Relaxed surfaces of Ti2Co3Ni3 (Pmmm)

Miller indices refer to the conventional cell with roughly a = 3.5 Å, b = 3.6 Å, c = 7.2 Å. A slab's termination, or an adsorbate's site, needn't be the most stable one. Unless it was free, the lattice is the bulk crystal's, which may come from another functional.

A (112) slab with H added as an adsorbate (Co30HNi30Ti20, net moment 32 μB), relaxed in r2SCAN with the first 48 atoms held:
81
Lattice="-10.0772 0 0 -4.9604 -8.8015 0 0 0 22.9896" pbc="T T F"
Ti -7.556 -2.88 6.122
Ti -2.517 -2.88 6.122
Ni -6.327 -0.673 6.099
Ni -1.288 -0.673 6.099
Co -12.56 -7.269 6.159
Ti -10.046 -7.286 6.151
Co -7.521 -7.269 6.159
Ti -5.007 -7.286 6.151
Ni -11.286 -5.063 6.182
Ni -8.779 -5.077 6.177
Ni -6.248 -5.063 6.182
Ni -3.741 -5.077 6.177
Co -10.061 -2.857 6.161
Co -5.022 -2.857 6.161
Co -8.868 -0.7 6.152
Co -3.829 -0.7 6.152
Co -15.003 -8.756 8.144
Ti -12.49 -8.773 8.107
Co -9.964 -8.756 8.144
Ti -7.451 -8.773 8.107
Co -11.287 -2.165 8.146
Co -6.248 -2.165 8.146
Ni -11.248 -6.57 8.2
Ni -8.749 -6.567 8.207
Ni -6.209 -6.57 8.2
Ni -3.711 -6.567 8.207
Ti -10.001 -4.353 8.172
Ti -4.963 -4.353 8.172
Co -7.491 -4.328 8.173
Co -2.452 -4.328 8.173
Ni -8.746 -2.165 8.184
Ni -3.707 -2.165 8.184
Ni -13.719 -8.005 10.245
Ni -11.2 -8.005 10.245
Ni -8.681 -8.005 10.245
Ni -6.161 -8.005 10.245
Ni -11.239 -3.605 10.245
Co -8.72 -3.605 10.245
Ni -6.201 -3.605 10.245
Co -3.681 -3.605 10.245
Ti -9.989 -1.429 10.227
Co -7.468 -1.415 10.217
Ti -4.95 -1.429 10.227
Co -2.429 -1.415 10.217
Ti -12.489 -5.78 10.263
Co -9.972 -5.795 10.273
Ti -7.451 -5.78 10.263
Co -4.933 -5.795 10.273
Co -7.397 -7.255 12.341
Ni -8.693 -5.044 12.306
Co -6.151 -5.044 12.345
Ni -3.649 -5.048 12.307
Co -9.945 -2.881 12.313
Ti -7.434 -2.859 12.319
Co -4.909 -2.885 12.316
Ti -2.4 -2.858 12.31
Ni -8.691 -0.646 12.282
Ni -6.193 -0.64 12.287
Ni -3.653 -0.642 12.28
Ni -1.155 -0.639 12.284
Co -12.442 -7.258 12.356
Ti -9.915 -7.237 12.38
Ti -4.869 -7.235 12.38
Co -11.191 -5.039 12.354
Co -14.875 -8.739 14.32
Ti -12.345 -8.725 14.342
Co -9.836 -8.743 14.328
Ti -7.316 -8.727 14.338
Co -8.567 -6.512 14.332
Co -7.372 -4.351 14.331
Ni -6.142 -2.152 14.305
Ni -11.187 -2.149 14.291
Ni -8.657 -2.128 14.31
Ni -3.622 -2.12 14.304
Co -13.602 -6.526 14.395
Ni -11.099 -6.541 14.389
Ni -6.086 -6.546 14.384
Co -12.398 -4.347 14.395
Ti -9.877 -4.332 14.374
Ti -4.841 -4.339 14.37
H -3.36 -5.186 15.466

A (112) slab with H added as an adsorbate (Co30HNi30Ti20, net moment 31 μB), relaxed in r2SCAN with the first 48 atoms held:
81
Lattice="-10.0772 0 0 -4.9604 -8.8015 0 0 0 22.9896" pbc="T T F"
Ti -7.556 -2.88 6.122
Ti -2.517 -2.88 6.122
Ni -6.327 -0.673 6.099
Ni -1.288 -0.673 6.099
Co -12.56 -7.269 6.159
Ti -10.046 -7.286 6.151
Co -7.521 -7.269 6.159
Ti -5.007 -7.286 6.151
Ni -11.286 -5.063 6.182
Ni -8.779 -5.077 6.177
Ni -6.248 -5.063 6.182
Ni -3.741 -5.077 6.177
Co -10.061 -2.857 6.161
Co -5.022 -2.857 6.161
Co -8.868 -0.7 6.152
Co -3.829 -0.7 6.152
Co -15.003 -8.756 8.144
Ti -12.49 -8.773 8.107
Co -9.964 -8.756 8.144
Ti -7.451 -8.773 8.107
Co -11.287 -2.165 8.146
Co -6.248 -2.165 8.146
Ni -11.248 -6.57 8.2
Ni -8.749 -6.567 8.207
Ni -6.209 -6.57 8.2
Ni -3.711 -6.567 8.207
Ti -10.001 -4.353 8.172
Ti -4.963 -4.353 8.172
Co -7.491 -4.328 8.173
Co -2.452 -4.328 8.173
Ni -8.746 -2.165 8.184
Ni -3.707 -2.165 8.184
Ni -13.719 -8.005 10.245
Ni -11.2 -8.005 10.245
Ni -8.681 -8.005 10.245
Ni -6.161 -8.005 10.245
Ni -11.239 -3.605 10.245
Co -8.72 -3.605 10.245
Ni -6.201 -3.605 10.245
Co -3.681 -3.605 10.245
Ti -9.989 -1.429 10.227
Co -7.468 -1.415 10.217
Ti -4.95 -1.429 10.227
Co -2.429 -1.415 10.217
Ti -12.489 -5.78 10.263
Co -9.972 -5.795 10.273
Ti -7.451 -5.78 10.263
Co -4.933 -5.795 10.273
Co -12.44 -7.254 12.345
Co -7.399 -7.251 12.345
Co -11.194 -5.046 12.34
Ni -8.693 -5.043 12.303
Co -6.154 -5.042 12.34
Ni -3.652 -5.039 12.312
Co -9.954 -2.88 12.321
Ti -7.441 -2.855 12.315
Co -4.913 -2.878 12.319
Ti -2.401 -2.856 12.297
Ni -8.692 -0.64 12.282
Ni -6.196 -0.636 12.289
Ni -3.654 -0.645 12.291
Ni -1.156 -0.644 12.298
Ti -9.911 -7.234 12.38
Ti -4.875 -7.235 12.381
Co -14.882 -8.738 14.326
Ti -12.362 -8.715 14.341
Co -9.846 -8.736 14.326
Ti -7.321 -8.691 14.339
Co -13.616 -6.501 14.334
Co -8.582 -6.508 14.337
Co -12.417 -4.342 14.328
Co -7.384 -4.343 14.328
Ni -11.198 -2.137 14.328
Ni -8.664 -2.128 14.31
Ni -6.155 -2.14 14.304
Ni -3.621 -2.122 14.329
Ni -11.123 -6.525 14.383
Ni -6.078 -6.531 14.387
Ti -9.875 -4.337 14.361
Ti -4.868 -4.336 14.358
H -2.389 -2.849 15.237

A (112) slab with H added as an adsorbate (Co30HNi30Ti20, net moment 31 μB), relaxed in r2SCAN with the first 48 atoms held:
81
Lattice="-10.0772 0 0 -4.9604 -8.8015 0 0 0 22.9896" pbc="T T F"
Ti -7.556 -2.88 6.122
Ti -2.517 -2.88 6.122
Ni -6.327 -0.673 6.099
Ni -1.288 -0.673 6.099
Co -12.56 -7.269 6.159
Ti -10.046 -7.286 6.151
Co -7.521 -7.269 6.159
Ti -5.007 -7.286 6.151
Ni -11.286 -5.063 6.182
Ni -8.779 -5.077 6.177
Ni -6.248 -5.063 6.182
Ni -3.741 -5.077 6.177
Co -10.061 -2.857 6.161
Co -5.022 -2.857 6.161
Co -8.868 -0.7 6.152
Co -3.829 -0.7 6.152
Co -15.003 -8.756 8.144
Ti -12.49 -8.773 8.107
Co -9.964 -8.756 8.144
Ti -7.451 -8.773 8.107
Co -11.287 -2.165 8.146
Co -6.248 -2.165 8.146
Ni -11.248 -6.57 8.2
Ni -8.749 -6.567 8.207
Ni -6.209 -6.57 8.2
Ni -3.711 -6.567 8.207
Ti -10.001 -4.353 8.172
Ti -4.963 -4.353 8.172
Co -7.491 -4.328 8.173
Co -2.452 -4.328 8.173
Ni -8.746 -2.165 8.184
Ni -3.707 -2.165 8.184
Ni -13.719 -8.005 10.245
Ni -11.2 -8.005 10.245
Ni -8.681 -8.005 10.245
Ni -6.161 -8.005 10.245
Ni -11.239 -3.605 10.245
Co -8.72 -3.605 10.245
Ni -6.201 -3.605 10.245
Co -3.681 -3.605 10.245
Ti -9.989 -1.429 10.227
Co -7.468 -1.415 10.217
Ti -4.95 -1.429 10.227
Co -2.429 -1.415 10.217
Ti -12.489 -5.78 10.263
Co -9.972 -5.795 10.273
Ti -7.451 -5.78 10.263
Co -4.933 -5.795 10.273
Co -12.441 -7.255 12.345
Co -7.394 -7.249 12.34
Ni -8.692 -5.054 12.318
Co -11.192 -5.042 12.345
Co -6.153 -5.04 12.341
Ni -3.655 -5.043 12.306
Co -9.949 -2.882 12.314
Ti -7.438 -2.856 12.322
Co -4.912 -2.879 12.314
Ti -2.4 -2.855 12.316
Ni -8.691 -0.64 12.282
Ni -6.187 -0.635 12.296
Ni -3.656 -0.636 12.291
Ni -1.154 -0.64 12.283
Ti -9.915 -7.237 12.361
Ti -4.873 -7.235 12.383
Co -14.894 -8.739 14.329
Ti -12.376 -8.722 14.339
Co -9.863 -8.713 14.329
Ti -7.32 -8.711 14.343
Co -13.625 -6.503 14.339
Co -8.605 -6.529 14.34
Co -7.387 -4.355 14.331
Co -12.426 -4.339 14.332
Ni -11.197 -2.136 14.304
Ni -8.664 -2.129 14.31
Ni -6.149 -2.131 14.305
Ni -3.626 -2.124 14.304
Ni -11.135 -6.528 14.369
Ni -6.083 -6.527 14.38
Ti -9.893 -4.323 14.364
Ti -4.854 -4.322 14.362
H -8.859 -7.86 15.378

A (112) slab with N added as an adsorbate (Co30NNi30Ti20, net moment 32.2 μB), relaxed in r2SCAN with the first 48 atoms held:
81
Lattice="-10.0772 0 0 -4.9604 -8.8015 0 0 0 22.9896" pbc="T T F"
Ti -7.556 -2.88 6.122
Ti -2.517 -2.88 6.122
Ni -6.327 -0.673 6.099
Ni -1.288 -0.673 6.099
Co -12.56 -7.269 6.159
Ti -10.046 -7.286 6.151
Co -7.521 -7.269 6.159
Ti -5.007 -7.286 6.151
Ni -11.286 -5.063 6.182
Ni -8.779 -5.077 6.177
Ni -6.248 -5.063 6.182
Ni -3.741 -5.077 6.177
Co -10.061 -2.857 6.161
Co -5.022 -2.857 6.161
Co -8.868 -0.7 6.152
Co -3.829 -0.7 6.152
Co -15.003 -8.756 8.144
Ti -12.49 -8.773 8.107
Co -9.964 -8.756 8.144
Ti -7.451 -8.773 8.107
Co -11.287 -2.165 8.146
Co -6.248 -2.165 8.146
Ni -11.248 -6.57 8.2
Ni -8.749 -6.567 8.207
Ni -6.209 -6.57 8.2
Ni -3.711 -6.567 8.207
Ti -10.001 -4.353 8.172
Ti -4.963 -4.353 8.172
Co -7.491 -4.328 8.173
Co -2.452 -4.328 8.173
Ni -8.746 -2.165 8.184
Ni -3.707 -2.165 8.184
Ni -13.719 -8.005 10.245
Ni -11.2 -8.005 10.245
Ni -8.681 -8.005 10.245
Ni -6.161 -8.005 10.245
Ni -11.239 -3.605 10.245
Co -8.72 -3.605 10.245
Ni -6.201 -3.605 10.245
Co -3.681 -3.605 10.245
Ti -9.989 -1.429 10.227
Co -7.468 -1.415 10.217
Ti -4.95 -1.429 10.227
Co -2.429 -1.415 10.217
Ti -12.489 -5.78 10.263
Co -9.972 -5.795 10.273
Ti -7.451 -5.78 10.263
Co -4.933 -5.795 10.273
Co -7.399 -7.257 12.341
Ti -4.877 -7.236 12.342
Ni -3.661 -5.057 12.317
Co -11.191 -5.041 12.335
Ni -8.69 -5.042 12.303
Co -6.149 -5.043 12.337
Co -9.95 -2.881 12.307
Ti -7.436 -2.854 12.316
Co -4.91 -2.879 12.314
Ti -2.403 -2.859 12.311
Ni -8.691 -0.635 12.299
Ni -6.194 -0.634 12.299
Ni -3.655 -0.639 12.281
Ni -1.155 -0.629 12.295
Co -12.436 -7.249 12.351
Ti -9.906 -7.232 12.371
Co -9.816 -8.739 14.334
Co -8.57 -6.511 14.337
Co -12.41 -4.33 14.32
Co -7.371 -4.349 14.329
Ni -6.142 -2.156 14.313
Ni -11.188 -2.145 14.29
Ni -8.657 -2.147 14.296
Ni -3.623 -2.126 14.31
Ti -7.33 -8.735 14.354
Co -13.574 -6.46 14.384
Ni -11.096 -6.528 14.36
Ni -6.09 -6.527 14.357
Ti -9.883 -4.33 14.364
Ti -4.836 -4.309 14.371
Co -9.972 -0.003 14.357
Ti -12.322 -8.75 14.49
N -13.796 -7.905 15.384

A (112) slab with N added as an adsorbate (Co30NNi30Ti20, net moment 29.1 μB), relaxed in r2SCAN with the first 48 atoms held:
81
Lattice="-10.0772 0 0 -4.9604 -8.8015 0 0 0 22.9896" pbc="T T F"
Ti -7.556 -2.88 6.122
Ti -2.517 -2.88 6.122
Ni -6.327 -0.673 6.099
Ni -1.288 -0.673 6.099
Co -12.56 -7.269 6.159
Ti -10.046 -7.286 6.151
Co -7.521 -7.269 6.159
Ti -5.007 -7.286 6.151
Ni -11.286 -5.063 6.182
Ni -8.779 -5.077 6.177
Ni -6.248 -5.063 6.182
Ni -3.741 -5.077 6.177
Co -10.061 -2.857 6.161
Co -5.022 -2.857 6.161
Co -8.868 -0.7 6.152
Co -3.829 -0.7 6.152
Co -15.003 -8.756 8.144
Ti -12.49 -8.773 8.107
Co -9.964 -8.756 8.144
Ti -7.451 -8.773 8.107
Co -11.287 -2.165 8.146
Co -6.248 -2.165 8.146
Ni -11.248 -6.57 8.2
Ni -8.749 -6.567 8.207
Ni -6.209 -6.57 8.2
Ni -3.711 -6.567 8.207
Ti -10.001 -4.353 8.172
Ti -4.963 -4.353 8.172
Co -7.491 -4.328 8.173
Co -2.452 -4.328 8.173
Ni -8.746 -2.165 8.184
Ni -3.707 -2.165 8.184
Ni -13.719 -8.005 10.245
Ni -11.2 -8.005 10.245
Ni -8.681 -8.005 10.245
Ni -6.161 -8.005 10.245
Ni -11.239 -3.605 10.245
Co -8.72 -3.605 10.245
Ni -6.201 -3.605 10.245
Co -3.681 -3.605 10.245
Ti -9.989 -1.429 10.227
Co -7.468 -1.415 10.217
Ti -4.95 -1.429 10.227
Co -2.429 -1.415 10.217
Ti -12.489 -5.78 10.263
Co -9.972 -5.795 10.273
Ti -7.451 -5.78 10.263
Co -4.933 -5.795 10.273
Co -12.427 -7.254 12.341
Ti -4.846 -7.259 12.34
Ni -8.681 -5.047 12.308
Ni -3.655 -5.04 12.297
Co -9.951 -2.879 12.317
Ti -7.436 -2.863 12.327
Co -4.924 -2.873 12.311
Ti -2.414 -2.847 12.304
Ni -8.694 -0.651 12.28
Ni -6.21 -0.627 12.307
Ni -3.671 -0.632 12.278
Ni -1.17 -0.638 12.266
Ti -9.903 -7.229 12.375
Co -7.372 -7.246 12.365
Co -6.144 -5.068 12.364
Co -11.19 -5.033 12.352
Ti -7.387 -8.78 14.331
Co -9.892 -8.728 14.335
Co -8.523 -6.527 14.338
Co -13.494 -6.352 14.311
Co -7.338 -4.377 14.341
Co -12.385 -4.282 14.337
Ni -11.217 -2.182 14.309
Ni -8.665 -2.163 14.322
Ni -6.181 -2.115 14.315
Ni -3.656 -2.104 14.304
Co -10.007 -0.133 14.29
Ti -12.455 -8.677 14.392
Ni -11.086 -6.527 14.378
Ti -9.855 -4.347 14.378
Ti -4.827 -4.245 14.352
Ni -5.939 -6.615 14.493
N -4.377 -7.531 15.122
